Relaxed structures: P41212 TeO2(100) on P63/mmc MoSe2(0001)

3 cells of TeO2(100) on 11 of MoSe2(0001), with [011] along [5-4-10]; the film is strained by +0.8% and −4.9% in the plane and +1.8% along its normal. The learned potential PET-MAD placed the film on the substrate, for up to three pairs of terminations. DFT then relaxed up to 6 Å on each side of the interface, with the rest of the substrate held and the rest of the film rigid, and the same atoms of each slab alone.

The interface (44 Mo, 96 O, 88 Se and 48 Te atoms), relaxed in r2SCAN+rVV10:
276
Lattice="-1.655 8.5995 0 -11.5849 -2.8665 0 0 0 60.48" pbc="T T F"
Se -9.925 -1.911 7.669
Se -11.58 0.955 7.669
Se -8.27 0.955 7.669
Se -4.96 0.955 7.669
Se -1.65 0.955 7.669
Se -9.925 3.822 7.669
Se -6.615 3.822 7.669
Se -3.305 3.822 7.669
Se -8.27 6.688 7.669
Se -4.96 6.688 7.669
Se -1.65 6.688 7.669
Mo -11.582 -0.956 9.324
Mo -8.272 -0.956 9.324
Mo -4.962 -0.956 9.324
Mo -9.927 1.91 9.324
Mo -6.617 1.91 9.324
Mo -3.307 1.91 9.324
Mo -11.582 4.777 9.324
Mo -8.272 4.777 9.324
Mo -4.962 4.777 9.324
Mo -1.652 4.777 9.324
Mo -3.307 7.643 9.324
Se -9.928 -1.912 10.973
Se -11.582 0.954 10.973
Se -8.273 0.954 10.973
Se -4.963 0.954 10.973
Se -1.653 0.954 10.973
Se -9.928 3.821 10.973
Se -6.617 3.821 10.973
Se -3.308 3.821 10.973
Se -8.273 6.687 10.973
Se -4.963 6.687 10.973
Se -1.653 6.687 10.973
Se -11.585 -0.955 14.257
Se -8.275 -0.956 14.257
Se -4.965 -0.955 14.257
Se -9.93 1.911 14.257
Se -6.62 1.911 14.257
Se -3.31 1.911 14.257
Se -11.585 4.777 14.257
Se -8.275 4.778 14.257
Se -4.965 4.777 14.257
Se -1.655 4.777 14.257
Se -3.31 7.644 14.257
Mo -9.93 -1.911 15.917
Mo -11.585 0.956 15.917
Mo -8.275 0.956 15.917
Mo -4.965 0.956 15.917
Mo -1.655 0.956 15.917
Mo -9.93 3.822 15.917
Mo -6.62 3.822 15.917
Mo -3.31 3.822 15.917
Mo -8.275 6.689 15.917
Mo -4.965 6.689 15.917
Mo -1.655 6.689 15.917
Se -11.585 -0.955 17.576
Se -8.275 -0.956 17.576
Se -4.965 -0.955 17.576
Se -9.93 1.911 17.576
Se -6.62 1.911 17.576
Se -3.31 1.911 17.576
Se -11.585 4.777 17.576
Se -8.275 4.778 17.576
Se -4.965 4.777 17.576
Se -1.655 4.777 17.576
Se -3.31 7.644 17.576
Se -9.93 -1.911 20.82
Se -11.585 0.956 20.82
Se -8.275 0.956 20.82
Se -4.965 0.956 20.82
Se -1.655 0.956 20.82
Se -9.93 3.822 20.82
Se -6.62 3.822 20.82
Se -3.31 3.822 20.82
Se -8.275 6.689 20.82
Se -4.965 6.689 20.82
Se -1.655 6.689 20.82
Mo -11.585 -0.955 22.48
Mo -8.275 -0.956 22.48
Mo -4.965 -0.955 22.48
Mo -9.93 1.911 22.48
Mo -6.62 1.911 22.48
Mo -3.31 1.911 22.48
Mo -11.585 4.777 22.48
Mo -8.275 4.778 22.48
Mo -4.965 4.777 22.48
Mo -1.655 4.777 22.48
Mo -3.31 7.644 22.48
Se -9.93 -1.911 24.139
Se -11.585 0.956 24.139
Se -8.275 0.956 24.139
Se -4.965 0.956 24.139
Se -1.655 0.956 24.139
Se -9.93 3.822 24.139
Se -6.62 3.822 24.139
Se -3.31 3.822 24.139
Se -8.275 6.689 24.139
Se -4.965 6.689 24.139
Se -1.655 6.689 24.139
Se -11.549 -0.928 27.385
Se -8.236 -0.939 27.388
Se -4.924 -0.933 27.397
Se -9.888 1.936 27.385
Se -6.573 1.933 27.389
Se -3.276 1.936 27.39
Se -11.549 4.802 27.383
Se -8.233 4.804 27.385
Se -4.927 4.798 27.393
Se -1.62 4.801 27.391
Se -3.269 7.671 27.391
Mo -9.9 -1.891 29.043
Mo -11.548 0.979 29.042
Mo -8.226 0.974 29.038
Mo -1.619 0.993 29.044
Mo -6.588 3.844 29.048
Mo -3.274 3.84 29.05
Mo -9.89 3.857 29.038
Mo -8.238 6.706 29.049
Mo -4.92 6.707 29.048
Mo -1.609 6.714 29.045
Mo -4.923 0.982 29.055
Se -11.546 -0.928 30.708
Se -8.249 -0.938 30.695
Se -4.918 -0.941 30.696
Se -9.876 1.941 30.666
Se -6.582 1.937 30.709
Se -3.269 1.936 30.718
Se -11.544 4.802 30.71
Se -8.24 4.8 30.713
Se -4.93 4.791 30.703
Se -1.618 4.803 30.705
Se -3.259 7.686 30.685
Te -6.315 -0.325 33.859
Te -10.802 1.501 33.896
Te -3.61 6.282 33.883
O -4.501 0.06 34.02
O -8.977 1.841 33.993
O -1.789 6.632 33.985
O -3.689 4.591 34.644
O -8.036 6.557 34.552
O -10.873 -0.192 34.659
O -2.286 1.537 34.938
O -6.735 3.421 34.872
O -11.144 5.341 34.886
O -6.967 0.553 35.428
O -11.359 2.47 35.444
O -4.199 7.248 35.427
Te -3.373 0.418 35.889
Te -7.803 2.323 35.861
Te -12.211 4.239 35.871
Te -6.732 5.553 36.044
Te -9.49 -1.138 36.05
Te -2.31 3.631 36.054
O -11.017 -2.012 36.738
O -3.857 2.781 36.73
O -8.291 4.711 36.694
O -9.602 0.432 37.14
O -2.429 5.205 37.149
O -6.856 7.123 37.125
O -1.964 0.145 37.373
O -6.403 2.077 37.354
O -10.823 3.996 37.364
O -8.412 -1.917 37.708
O -1.236 2.841 37.698
O -5.669 4.763 37.69
Te -0.748 1.152 38.407
Te -5.176 3.071 38.391
Te -9.586 4.986 38.394
Te -6.387 -0.383 38.477
Te -10.797 1.526 38.476
Te -3.619 6.3 38.471
O -4.745 0.425 39.02
O -9.159 2.337 39.023
O -1.984 7.114 39.025
O -10.807 0.036 39.625
O -3.636 4.814 39.625
O -8.049 6.725 39.625
O -2.341 1.4 39.765
O -6.754 3.311 39.765
O -11.167 5.222 39.765
O -7.303 0.558 40.207
O -11.716 2.469 40.207
O -4.544 7.247 40.207
Te -3.552 0.35 40.751
Te -7.965 2.261 40.751
Te -12.379 4.172 40.751
Te -9.425 -1.039 40.965
Te -2.253 3.738 40.965
Te -6.667 5.649 40.965
O -11.103 -1.792 41.485
O -3.932 2.985 41.485
O -8.345 4.896 41.485
O -9.472 0.492 42.051
O -2.3 5.269 42.051
O -6.714 7.18 42.051
O -1.924 0.091 42.188
O -6.337 2.002 42.188
O -10.751 3.913 42.188
O -8.544 -1.931 42.622
O -1.372 2.847 42.622
O -5.786 4.758 42.622
Te -0.72 1.144 43.18
Te -5.133 3.055 43.18
Te -9.546 4.966 43.18
Te -6.433 -0.338 43.402
Te -10.847 1.573 43.402
Te -3.675 6.351 43.402
O -4.744 0.397 43.917
O -9.157 2.308 43.917
O -1.985 7.085 43.917
O -10.807 0.036 44.484
O -3.636 4.814 44.484
O -8.049 6.725 44.484
O -2.341 1.4 44.625
O -6.754 3.311 44.625
O -11.167 5.222 44.625
O -7.303 0.558 45.067
O -11.716 2.469 45.067
O -4.544 7.247 45.067
Te -3.552 0.35 45.611
Te -7.965 2.261 45.611
Te -12.379 4.172 45.611
Te -9.425 -1.039 45.824
Te -2.253 3.738 45.824
Te -6.667 5.649 45.824
O -11.103 -1.792 46.345
O -3.932 2.985 46.345
O -8.345 4.896 46.345
O -9.472 0.492 46.91
O -2.3 5.269 46.91
O -6.714 7.18 46.91
O -1.924 0.091 47.048
O -6.337 2.002 47.048
O -10.751 3.913 47.048
O -8.538 -1.902 47.516
O -1.366 2.875 47.516
O -5.779 4.786 47.516
Te -0.79 1.149 48.12
Te -5.203 3.06 48.12
Te -9.616 4.971 48.12
Te -6.378 -0.344 48.215
Te -10.791 1.567 48.215
Te -3.62 6.344 48.215
O -4.828 0.518 48.888
O -9.242 2.429 48.888
O -2.07 7.207 48.888
O -10.679 0.035 49.326
O -3.508 4.813 49.326
O -7.921 6.724 49.326
O -2.311 1.289 49.521
O -6.724 3.2 49.521
O -11.137 5.111 49.521
O -7.509 0.472 49.864
O -11.922 2.383 49.864
O -4.751 7.16 49.864
Te -3.547 0.262 50.587
Te -7.96 2.173 50.587
Te -12.373 4.084 50.587
Te -9.459 -0.853 50.754
Te -2.287 3.925 50.754
Te -6.701 5.836 50.754
O -11.313 -1.481 51.211
O -4.142 3.296 51.211
O -8.555 5.207 51.211
O -4.972 -1.227 51.76
O -9.385 0.684 51.76
O -2.214 5.461 51.76
O -1.95 -0.084 52.029
O -6.363 1.827 52.029
O -10.776 3.738 52.029
O -9.016 -2.039 52.599
O -1.844 2.739 52.599
O -6.258 4.65 52.599
Te -0.807 1.198 52.777
Te -5.221 3.109 52.777
Te -9.634 5.02 52.777

The strained slab of P41212 TeO2(100) alone (96 O and 48 Te atoms), relaxed in r2SCAN+rVV10:
144
Lattice="-1.655 8.5995 0 -11.5849 -2.8665 0 0 0 32" pbc="T T F"
Te -6.3 -0.368 6.548
Te -10.713 1.542 6.548
Te -3.542 6.32 6.547
O -4.476 -0.05 6.679
O -8.89 1.861 6.679
O -1.718 6.639 6.678
O -10.834 -0.138 7.315
O -3.662 4.64 7.314
O -8.075 6.551 7.315
O -2.287 1.562 7.626
O -6.701 3.473 7.627
O -11.114 5.384 7.626
O -6.879 0.592 8.094
O -11.293 2.503 8.094
O -4.122 7.281 8.093
Te -3.352 0.416 8.564
Te -7.766 2.327 8.565
Te -12.179 4.238 8.564
Te -9.483 -1.128 8.767
Te -2.311 3.65 8.767
Te -6.724 5.56 8.767
O -11.036 -1.978 9.428
O -3.864 2.8 9.428
O -8.277 4.711 9.428
O -9.604 0.444 9.86
O -2.432 5.222 9.86
O -6.846 7.133 9.86
O -1.986 0.17 10.078
O -6.399 2.08 10.078
O -10.813 3.991 10.078
O -8.422 -1.917 10.411
O -1.25 2.861 10.411
O -5.663 4.772 10.412
Te -0.756 1.17 11.108
Te -5.169 3.08 11.108
Te -9.582 4.991 11.108
Te -6.381 -0.374 11.186
Te -10.794 1.537 11.186
Te -3.623 6.315 11.186
O -4.746 0.443 11.736
O -9.159 2.354 11.736
O -1.988 7.131 11.736
O -10.811 0.051 12.339
O -3.639 4.829 12.339
O -8.052 6.74 12.339
O -2.344 1.415 12.48
O -6.757 3.326 12.48
O -11.171 5.237 12.48
O -7.306 0.573 12.922
O -11.719 2.484 12.922
O -4.548 7.262 12.922
Te -3.555 0.365 13.466
Te -7.969 2.276 13.466
Te -12.382 4.187 13.466
Te -9.428 -1.024 13.68
Te -2.257 3.753 13.68
Te -6.67 5.664 13.68
O -11.107 -1.777 14.2
O -3.935 3.001 14.2
O -8.348 4.912 14.2
O -9.475 0.507 14.765
O -2.304 5.284 14.765
O -6.717 7.196 14.765
O -1.927 0.106 14.903
O -6.341 2.017 14.903
O -10.754 3.928 14.903
O -8.547 -1.916 15.336
O -1.376 2.862 15.336
O -5.789 4.773 15.336
Te -0.723 1.159 15.895
Te -5.136 3.07 15.895
Te -9.55 4.981 15.895
Te -6.437 -0.323 16.116
Te -10.85 1.588 16.116
Te -3.678 6.366 16.116
O -4.747 0.412 16.632
O -9.16 2.323 16.632
O -1.989 7.1 16.632
O -10.811 0.051 17.199
O -3.639 4.829 17.199
O -8.052 6.74 17.199
O -2.344 1.415 17.34
O -6.757 3.326 17.34
O -11.171 5.237 17.34
O -7.306 0.573 17.781
O -11.719 2.484 17.781
O -4.548 7.262 17.781
Te -3.555 0.365 18.325
Te -7.969 2.276 18.325
Te -12.382 4.187 18.325
Te -9.428 -1.024 18.539
Te -2.257 3.753 18.539
Te -6.67 5.664 18.539
O -11.107 -1.777 19.059
O -3.935 3.001 19.059
O -8.348 4.912 19.059
O -9.475 0.507 19.625
O -2.304 5.284 19.625
O -6.717 7.196 19.625
O -1.927 0.106 19.762
O -6.341 2.017 19.762
O -10.754 3.928 19.762
O -8.541 -1.887 20.231
O -1.369 2.891 20.231
O -5.783 4.801 20.231
Te -0.793 1.164 20.835
Te -5.206 3.075 20.835
Te -9.62 4.987 20.835
Te -6.381 -0.329 20.93
Te -10.795 1.582 20.93
Te -3.623 6.359 20.93
O -4.832 0.533 21.603
O -9.245 2.444 21.603
O -2.073 7.222 21.603
O -10.683 0.05 22.041
O -3.511 4.828 22.041
O -7.924 6.739 22.041
O -2.314 1.304 22.236
O -6.728 3.215 22.236
O -11.141 5.126 22.236
O -7.512 0.487 22.578
O -11.926 2.398 22.578
O -4.754 7.175 22.578
Te -3.55 0.277 23.302
Te -7.964 2.188 23.302
Te -12.377 4.099 23.302
Te -9.462 -0.838 23.469
Te -2.291 3.94 23.469
Te -6.704 5.851 23.469
O -11.317 -1.466 23.925
O -4.145 3.311 23.925
O -8.558 5.222 23.925
O -4.976 -1.212 24.475
O -9.389 0.699 24.475
O -2.217 5.476 24.475
O -1.953 -0.069 24.744
O -6.366 1.842 24.744
O -10.78 3.753 24.744
O -9.019 -2.024 25.314
O -1.848 2.754 25.314
O -6.261 4.665 25.314
Te -0.81 1.213 25.491
Te -5.224 3.124 25.491
Te -9.637 5.035 25.491
